Relaxed structures: P4/nmm ThOSe(001) on P63/mmc MoSe2(0001)

5 cells of ThOSe(001) on 9 of MoSe2(0001), with [110] along [1-100]; the film is strained by +4.5% and +0.6% in the plane and −2.4% along its normal. The learned potential PET-MAD placed the film on the substrate, for up to three pairs of terminations. DFT then relaxed up to 6 Å on each side of the interface, with the rest of the substrate held and the rest of the film rigid, and the same atoms of each slab alone.

The interface (36 Mo, 40 O, 112 Se and 40 Th atoms), relaxed in r2SCAN+rVV10:
228
Lattice="0 5.733 0 -14.8948 -2.8665 0 0 0 67.2" pbc="T T F"
Se -13.235 -1.911 7.674
Se -14.89 0.955 7.674
Se -11.58 0.955 7.674
Se -8.27 0.955 7.674
Se -4.96 0.955 7.674
Se -1.65 0.955 7.674
Se -9.925 3.822 7.674
Se -6.615 3.822 7.674
Se -3.305 3.822 7.674
Mo -14.892 -0.956 9.329
Mo -11.582 -0.956 9.329
Mo -8.272 -0.956 9.329
Mo -13.237 1.91 9.329
Mo -9.927 1.91 9.329
Mo -6.617 1.91 9.329
Mo -3.307 1.91 9.329
Mo -4.962 4.777 9.329
Mo -1.652 4.777 9.329
Se -13.237 -1.913 10.978
Se -14.892 0.954 10.978
Se -11.582 0.954 10.978
Se -8.273 0.954 10.978
Se -4.963 0.954 10.978
Se -1.653 0.954 10.978
Se -9.928 3.821 10.978
Se -6.617 3.821 10.978
Se -3.308 3.82 10.978
Se -11.585 -0.955 14.263
Se -8.275 -0.956 14.263
Se -4.965 -0.956 14.263
Se -13.24 1.911 14.263
Se -9.93 1.911 14.263
Se -6.62 1.911 14.263
Se -3.31 1.911 14.263
Se 0 1.911 14.263
Se -1.655 4.777 14.263
Mo -13.24 -1.911 15.922
Mo -9.93 -1.911 15.922
Mo -11.585 0.955 15.922
Mo -8.275 0.955 15.922
Mo -4.965 0.955 15.922
Mo -1.655 0.955 15.922
Mo -6.62 3.822 15.922
Mo -3.31 3.822 15.922
Mo 0 3.822 15.922
Se -11.585 -0.955 17.581
Se -8.275 -0.956 17.581
Se -4.965 -0.956 17.581
Se -13.24 1.911 17.581
Se -9.93 1.911 17.581
Se -6.62 1.911 17.581
Se -3.31 1.911 17.581
Se 0 1.911 17.581
Se -1.655 4.777 17.581
Se -13.24 -1.911 20.826
Se -9.93 -1.911 20.826
Se -11.585 0.955 20.826
Se -8.275 0.955 20.826
Se -4.965 0.955 20.826
Se -1.655 0.955 20.826
Se -6.62 3.822 20.826
Se -3.31 3.822 20.826
Se 0 3.822 20.826
Mo -11.585 -0.955 22.485
Mo -8.275 -0.956 22.485
Mo -4.965 -0.956 22.485
Mo -13.24 1.911 22.485
Mo -9.93 1.911 22.485
Mo -6.62 1.911 22.485
Mo -3.31 1.911 22.485
Mo 0 1.911 22.485
Mo -1.655 4.777 22.485
Se -13.24 -1.911 24.144
Se -9.93 -1.911 24.144
Se -11.585 0.955 24.144
Se -8.275 0.955 24.144
Se -4.965 0.955 24.144
Se -1.655 0.955 24.144
Se -6.62 3.822 24.144
Se -3.31 3.822 24.144
Se 0 3.822 24.144
Se -11.581 -0.957 27.374
Se -8.277 -0.954 27.372
Se -4.961 -0.954 27.372
Se -13.238 1.914 27.373
Se -9.931 1.908 27.375
Se -6.619 1.915 27.373
Se -3.308 1.908 27.375
Se 0 1.914 27.373
Se -1.658 4.777 27.373
Mo -13.238 -1.907 29.027
Mo -11.587 0.953 29.031
Mo -8.274 0.957 29.029
Mo -4.965 0.956 29.029
Mo -1.652 0.953 29.031
Mo -9.928 3.818 29.032
Mo -6.619 3.829 29.025
Mo -3.311 3.818 29.032
Mo -0.001 3.828 29.026
Se -11.58 -0.963 30.686
Se -8.274 -0.952 30.685
Se -4.963 -0.955 30.686
Se -14.892 -0.944 30.682
Se -13.241 1.921 30.683
Se -9.932 1.899 30.685
Se -6.62 1.926 30.68
Se -3.307 1.899 30.685
Se -1.658 4.772 30.687
Se -12.487 0.436 34.017
Se -6.528 0.421 34.013
Se -0.569 0.431 34.016
Se -9.506 3.318 34.02
Se -3.549 3.321 34.02
Th -9.507 0.436 35.267
Th -3.549 0.436 35.267
Th -12.486 3.304 35.267
Th -6.528 3.305 35.269
Th -0.57 3.304 35.268
O -13.975 -0.997 36.535
O -10.996 -0.995 36.538
O -8.016 -0.996 36.54
O -13.975 1.87 36.536
O -10.996 1.871 36.534
O -8.017 1.87 36.532
O -5.038 1.87 36.531
O -2.059 1.871 36.533
O -5.039 4.738 36.54
O -2.058 4.738 36.539
Th -12.485 0.437 37.797
Th -6.528 0.437 37.798
Th -0.57 0.437 37.798
Th -9.507 3.304 37.797
Th -3.548 3.304 37.797
Se -9.507 0.437 38.984
Se -3.549 0.437 38.984
Se -12.486 3.304 38.984
Se -6.528 3.304 38.984
Se -0.57 3.304 38.984
Se -12.484 0.438 40.902
Se -6.526 0.438 40.902
Se -0.568 0.438 40.902
Se -9.505 3.305 40.902
Se -3.547 3.305 40.902
Th -9.505 0.436 42.097
Th -3.547 0.436 42.097
Th -12.484 3.303 42.097
Th -6.526 3.303 42.097
Th -0.568 3.303 42.097
O -13.975 -0.995 43.38
O -10.996 -0.995 43.38
O -8.017 -0.995 43.38
O -13.975 1.871 43.38
O -10.996 1.871 43.38
O -8.017 1.871 43.38
O -5.038 1.871 43.38
O -2.059 1.871 43.38
O -5.038 4.738 43.38
O -2.059 4.738 43.38
Th -12.484 0.438 44.66
Th -6.526 0.439 44.66
Th -0.568 0.439 44.66
Th -9.505 3.305 44.66
Th -3.547 3.305 44.66
Se -9.507 0.437 45.858
Se -3.549 0.437 45.858
Se -12.486 3.304 45.858
Se -6.528 3.304 45.858
Se -0.57 3.304 45.858
Se -12.484 0.438 47.776
Se -6.526 0.438 47.776
Se -0.568 0.438 47.776
Se -9.505 3.305 47.776
Se -3.547 3.305 47.776
Th -9.505 0.436 48.971
Th -3.547 0.436 48.971
Th -12.484 3.303 48.971
Th -6.526 3.303 48.971
Th -0.568 3.303 48.971
O -13.975 -0.995 50.254
O -10.996 -0.995 50.254
O -8.017 -0.995 50.254
O -13.975 1.871 50.254
O -10.996 1.871 50.254
O -8.017 1.871 50.254
O -5.038 1.871 50.254
O -2.059 1.871 50.254
O -5.038 4.738 50.254
O -2.059 4.738 50.254
Th -12.484 0.438 51.534
Th -6.526 0.439 51.534
Th -0.568 0.439 51.534
Th -9.505 3.305 51.534
Th -3.547 3.305 51.534
Se -9.507 0.437 52.732
Se -3.549 0.437 52.732
Se -12.486 3.304 52.732
Se -6.528 3.304 52.732
Se -0.57 3.304 52.732
Se -12.484 0.438 54.65
Se -6.526 0.438 54.65
Se -0.568 0.438 54.65
Se -9.505 3.305 54.65
Se -3.547 3.305 54.65
Th -9.506 0.437 55.823
Th -3.548 0.437 55.823
Th -12.485 3.303 55.823
Th -6.527 3.303 55.823
Th -0.569 3.303 55.823
O -13.974 -0.995 57.094
O -10.993 -0.996 57.092
O -8.016 -0.995 57.094
O -13.972 1.871 57.092
O -10.995 1.872 57.094
O -8.014 1.871 57.092
O -5.037 1.872 57.094
O -2.056 1.871 57.092
O -5.035 4.737 57.092
O -2.058 4.738 57.094
Th -12.485 0.437 58.326
Th -6.527 0.437 58.326
Th -0.569 0.437 58.326
Th -9.506 3.304 58.326
Th -3.548 3.304 58.326
Se -9.51 0.439 59.577
Se -3.552 0.439 59.577
Se -12.489 3.306 59.577
Se -6.531 3.305 59.577
Se -0.573 3.305 59.577

The strained slab of P4/nmm ThOSe(001) alone (40 O, 40 Se and 40 Th atoms), relaxed in r2SCAN+rVV10:
120
Lattice="0 5.733 0 -14.8948 -2.8665 0 0 0 40.32" pbc="T T F"
Se -12.484 0.43 7.344
Se -6.526 0.43 7.344
Se -0.568 0.43 7.344
Se -9.505 3.297 7.344
Se -3.547 3.297 7.344
Th -9.505 0.43 8.617
Th -3.547 0.43 8.617
Th -12.484 3.297 8.617
Th -6.526 3.297 8.617
Th -0.568 3.297 8.617
O -13.973 -1.004 9.88
O -10.995 -1.003 9.88
O -8.015 -1.004 9.88
O -13.974 1.864 9.88
O -10.994 1.863 9.88
O -8.016 1.864 9.88
O -5.037 1.863 9.88
O -2.058 1.864 9.88
O -5.037 4.73 9.88
O -2.058 4.729 9.88
Th -12.484 0.43 11.146
Th -6.526 0.43 11.146
Th -0.568 0.43 11.146
Th -9.505 3.296 11.146
Th -3.547 3.296 11.146
Se -9.505 0.43 12.326
Se -3.547 0.43 12.326
Se -12.484 3.296 12.326
Se -6.526 3.296 12.326
Se -0.569 3.296 12.326
Se -12.483 0.431 14.244
Se -6.525 0.431 14.244
Se -0.567 0.431 14.244
Se -9.504 3.297 14.244
Se -3.546 3.297 14.244
Th -9.504 0.429 15.439
Th -3.546 0.429 15.439
Th -12.483 3.296 15.439
Th -6.525 3.296 15.439
Th -0.567 3.296 15.439
O -13.974 -1.002 16.722
O -10.995 -1.002 16.721
O -8.016 -1.002 16.722
O -13.974 1.864 16.721
O -10.995 1.864 16.722
O -8.016 1.864 16.721
O -5.037 1.864 16.722
O -2.058 1.864 16.721
O -5.037 4.731 16.721
O -2.058 4.731 16.722
Th -12.482 0.431 18.002
Th -6.524 0.431 18.002
Th -0.566 0.431 18.002
Th -9.503 3.298 18.002
Th -3.545 3.298 18.002
Se -9.505 0.43 19.2
Se -3.547 0.43 19.2
Se -12.484 3.296 19.2
Se -6.526 3.296 19.2
Se -0.569 3.296 19.2
Se -12.483 0.431 21.118
Se -6.525 0.431 21.118
Se -0.567 0.431 21.118
Se -9.504 3.297 21.118
Se -3.546 3.297 21.118
Th -9.504 0.429 22.313
Th -3.546 0.429 22.313
Th -12.483 3.296 22.313
Th -6.525 3.296 22.313
Th -0.567 3.296 22.313
O -13.974 -1.002 23.596
O -10.995 -1.002 23.596
O -8.016 -1.002 23.596
O -13.974 1.864 23.596
O -10.995 1.864 23.596
O -8.016 1.864 23.596
O -5.037 1.864 23.596
O -2.058 1.864 23.596
O -5.037 4.731 23.596
O -2.058 4.731 23.596
Th -12.482 0.431 24.876
Th -6.524 0.431 24.876
Th -0.566 0.431 24.876
Th -9.503 3.298 24.876
Th -3.545 3.298 24.876
Se -9.505 0.43 26.074
Se -3.547 0.43 26.074
Se -12.484 3.296 26.074
Se -6.526 3.296 26.074
Se -0.569 3.296 26.074
Se -12.483 0.431 27.992
Se -6.525 0.431 27.992
Se -0.567 0.431 27.992
Se -9.504 3.297 27.992
Se -3.546 3.297 27.992
Th -9.504 0.429 29.165
Th -3.546 0.429 29.165
Th -12.483 3.296 29.165
Th -6.525 3.296 29.165
Th -0.567 3.296 29.165
O -13.973 -1.002 30.436
O -10.992 -1.003 30.434
O -8.015 -1.002 30.436
O -13.971 1.864 30.434
O -10.994 1.864 30.436
O -8.013 1.864 30.434
O -5.036 1.864 30.436
O -2.055 1.864 30.434
O -5.034 4.73 30.434
O -2.057 4.731 30.436
Th -12.483 0.43 31.668
Th -6.526 0.43 31.668
Th -0.568 0.43 31.668
Th -9.505 3.296 31.668
Th -3.547 3.296 31.668
Se -9.509 0.432 32.919
Se -3.551 0.432 32.919
Se -12.488 3.298 32.919
Se -6.53 3.298 32.919
Se -0.572 3.298 32.919
